Relaxed surfaces of SiPdNi6 (P4/mmm)

Miller indices refer to the conventional cell with roughly a = 3.5 Å, c = 7.1 Å. A slab's termination, or an adsorbate's site, needn't be the most stable one. Unless it was free, the lattice is the bulk crystal's, which may come from another functional.

A (112) slab (30 Ni, 5 Pd and 5 Si atoms, net moment 16.8 μB), relaxed in r2SCAN:
40
Lattice="5.054 0 0 0 8.5839 0 0 0 22.5755" pbc="T T F"
Pd 0 2.757 7.122
Ni 1.274 0.517 7.178
Ni 3.78 0.517 7.178
Ni 2.527 2.839 7.23
Ni 0 7.048 7.219
Ni 1.271 5.002 7.306
Ni 3.783 5.002 7.306
Si 2.527 7.043 7.271
Ni 0 1.309 9.22
Pd 2.527 1.297 9.229
Ni 1.261 7.64 9.204
Ni 3.793 7.64 9.204
Ni 1.25 3.517 9.299
Ni 3.804 3.517 9.299
Si 0 5.582 9.255
Ni 2.527 5.571 9.282
Ni 1.261 6.186 11.241
Ni 3.793 6.186 11.241
Ni 1.261 2.055 11.335
Ni 3.793 2.055 11.335
Ni 0 4.12 11.288
Si 2.527 4.12 11.288
Pd 0 8.412 11.288
Ni 2.527 8.412 11.288
Si 0 2.659 13.32
Ni 2.527 2.669 13.293
Ni 1.25 4.723 13.277
Ni 3.804 4.723 13.277
Pd 2.527 6.943 13.346
Ni 1.261 0.601 13.372
Ni 3.793 0.601 13.372
Ni 0 6.931 13.355
Si 2.527 1.197 15.304
Ni 1.271 3.239 15.27
Ni 3.783 3.239 15.27
Ni 2.527 5.402 15.346
Ni 0 1.192 15.356
Ni 1.274 7.723 15.398
Ni 3.78 7.723 15.398
Pd 0 5.483 15.453

A (112) slab with H2O added as an adsorbate (2 H, 60 Ni, 1 O, 10 Pd and 10 Si atoms, net moment 32.5 μB), relaxed in r2SCAN with the first 48 atoms held:
83
Lattice="5.054 8.5839 0 -5.054 8.5839 0 0 0 22.5755" pbc="T T F"
Pd 0 2.757 5.872
Ni -3.78 9.101 5.928
Ni -1.274 9.101 5.928
Ni 1.274 9.101 5.928
Ni 3.78 9.101 5.928
Pd 0 11.341 5.872
Si -2.527 7.043 6.021
Ni 0 7.048 5.969
Si 2.527 7.043 6.021
Ni -2.527 11.423 5.98
Ni 2.527 11.423 5.98
Ni 0 15.632 5.969
Ni -1.271 5.002 6.056
Ni 1.271 5.002 6.056
Ni -1.271 13.585 6.056
Ni 1.271 13.585 6.056
Ni 0 1.309 7.97
Ni -1.25 3.517 8.049
Ni 1.25 3.517 8.049
Ni -2.527 5.571 8.032
Si 0 5.582 8.005
Ni 2.527 5.571 8.032
Ni -3.793 7.64 7.954
Ni -1.261 7.64 7.954
Ni 1.261 7.64 7.954
Ni 3.793 7.64 7.954
Pd -2.527 9.881 7.979
Ni 0 9.893 7.97
Pd 2.527 9.881 7.979
Ni -1.25 12.101 8.049
Ni 1.25 12.101 8.049
Si 0 14.166 8.005
Ni 0 4.12 10.038
Ni -1.261 6.186 9.991
Ni 1.261 6.186 9.991
Ni -2.527 8.412 10.038
Pd 0 8.412 10.038
Ni 2.527 8.412 10.038
Si -2.527 12.704 10.038
Ni 0 12.704 10.038
Si 2.527 12.704 10.038
Ni -1.261 14.77 9.991
Ni 1.261 14.77 9.991
Pd 0 16.996 10.038
Ni -3.793 10.639 10.085
Ni -1.261 10.639 10.085
Ni 1.261 10.639 10.085
Ni 3.793 10.639 10.085
Ni -1.252 4.724 12.018
Ni 1.25 4.728 12.019
Ni -2.527 11.254 12.039
Ni 2.523 11.252 12.036
Ni -1.251 13.31 12.022
Ni 1.247 13.305 12.026
Si 0.001 2.659 12.069
Pd -2.529 6.936 12.092
Ni 0.002 6.946 12.123
Pd 2.515 6.951 12.125
Ni -3.791 9.181 12.119
Ni -1.266 9.181 12.122
Ni 1.255 9.17 12.15
Ni 3.795 9.183 12.111
Si 0.003 11.235 12.066
Ni -0.004 15.508 12.095
Ni -1.265 3.238 14.014
Ni 1.274 3.236 14.018
Si 2.553 9.792 14.032
Ni -1.268 11.822 14.014
Ni 1.27 11.813 14.013
Ni 0.013 1.191 14.104
Ni -2.527 5.398 14.092
Ni 2.534 5.372 14.08
Ni -3.773 7.716 14.148
Ni -1.289 7.715 14.136
Ni 3.823 7.725 14.124
Si -2.531 9.78 14.058
Ni -0.021 9.777 14.103
Pd -0.003 5.46 14.187
Pd 0.001 14.06 14.203
Ni 1.312 7.722 14.3
O 1.264 7.55 16.387
H 0.713 6.761 16.51
H 2.156 7.281 16.647

A (112) slab with NH3 added as an adsorbate (3 H, 1 N, 60 Ni, 10 Pd and 10 Si atoms, net moment 32.3 μB), relaxed in r2SCAN with the first 48 atoms held:
84
Lattice="5.054 8.5839 0 -5.054 8.5839 0 0 0 22.5755" pbc="T T F"
Pd 0 2.757 5.872
Ni -3.78 9.101 5.928
Ni -1.274 9.101 5.928
Ni 1.274 9.101 5.928
Ni 3.78 9.101 5.928
Pd 0 11.341 5.872
Si -2.527 7.043 6.021
Ni 0 7.048 5.969
Si 2.527 7.043 6.021
Ni -2.527 11.423 5.98
Ni 2.527 11.423 5.98
Ni 0 15.632 5.969
Ni -1.271 5.002 6.056
Ni 1.271 5.002 6.056
Ni -1.271 13.585 6.056
Ni 1.271 13.585 6.056
Ni 0 1.309 7.97
Ni -1.25 3.517 8.049
Ni 1.25 3.517 8.049
Ni -2.527 5.571 8.032
Si 0 5.582 8.005
Ni 2.527 5.571 8.032
Ni -3.793 7.64 7.954
Ni -1.261 7.64 7.954
Ni 1.261 7.64 7.954
Ni 3.793 7.64 7.954
Pd -2.527 9.881 7.979
Ni 0 9.893 7.97
Pd 2.527 9.881 7.979
Ni -1.25 12.101 8.049
Ni 1.25 12.101 8.049
Si 0 14.166 8.005
Ni 0 4.12 10.038
Ni -1.261 6.186 9.991
Ni 1.261 6.186 9.991
Ni -2.527 8.412 10.038
Pd 0 8.412 10.038
Ni 2.527 8.412 10.038
Si -2.527 12.704 10.038
Ni 0 12.704 10.038
Si 2.527 12.704 10.038
Ni -1.261 14.77 9.991
Ni 1.261 14.77 9.991
Pd 0 16.996 10.038
Ni -3.793 10.639 10.085
Ni -1.261 10.639 10.085
Ni 1.261 10.639 10.085
Ni 3.793 10.639 10.085
Ni -1.248 4.723 12.021
Ni 1.26 4.728 12.038
Ni -2.527 11.258 12.034
Ni 2.527 11.252 12.04
Ni -1.26 13.312 12.038
Ni 1.248 13.307 12.021
Si -0.002 2.66 12.064
Pd -2.527 6.944 12.098
Ni 0.002 6.931 12.095
Pd 2.527 6.92 12.125
Ni -3.793 9.187 12.12
Ni -1.261 9.186 12.12
Ni 1.264 9.181 12.121
Ni 3.789 9.18 12.121
Si 0.001 11.244 12.065
Ni -0.002 15.515 12.095
Ni -1.272 3.232 14.016
Ni 1.258 3.228 13.997
Ni -1.259 11.813 13.998
Ni 1.272 11.816 14.016
Ni 0.002 1.19 14.107
Ni -2.527 5.396 14.093
Ni -3.776 7.727 14.148
Ni -1.279 7.727 14.148
Ni 1.261 7.738 14.133
Ni 3.793 7.738 14.134
Si -2.527 9.784 14.056
Ni -0.004 9.774 14.107
Si 2.527 9.776 14.062
Pd -0.024 5.484 14.186
Pd 0.025 14.067 14.185
Ni 2.527 5.425 14.27
N 2.532 5.281 16.277
H 1.667 4.869 16.615
H -1.745 13.295 16.6
H 2.627 6.205 16.688
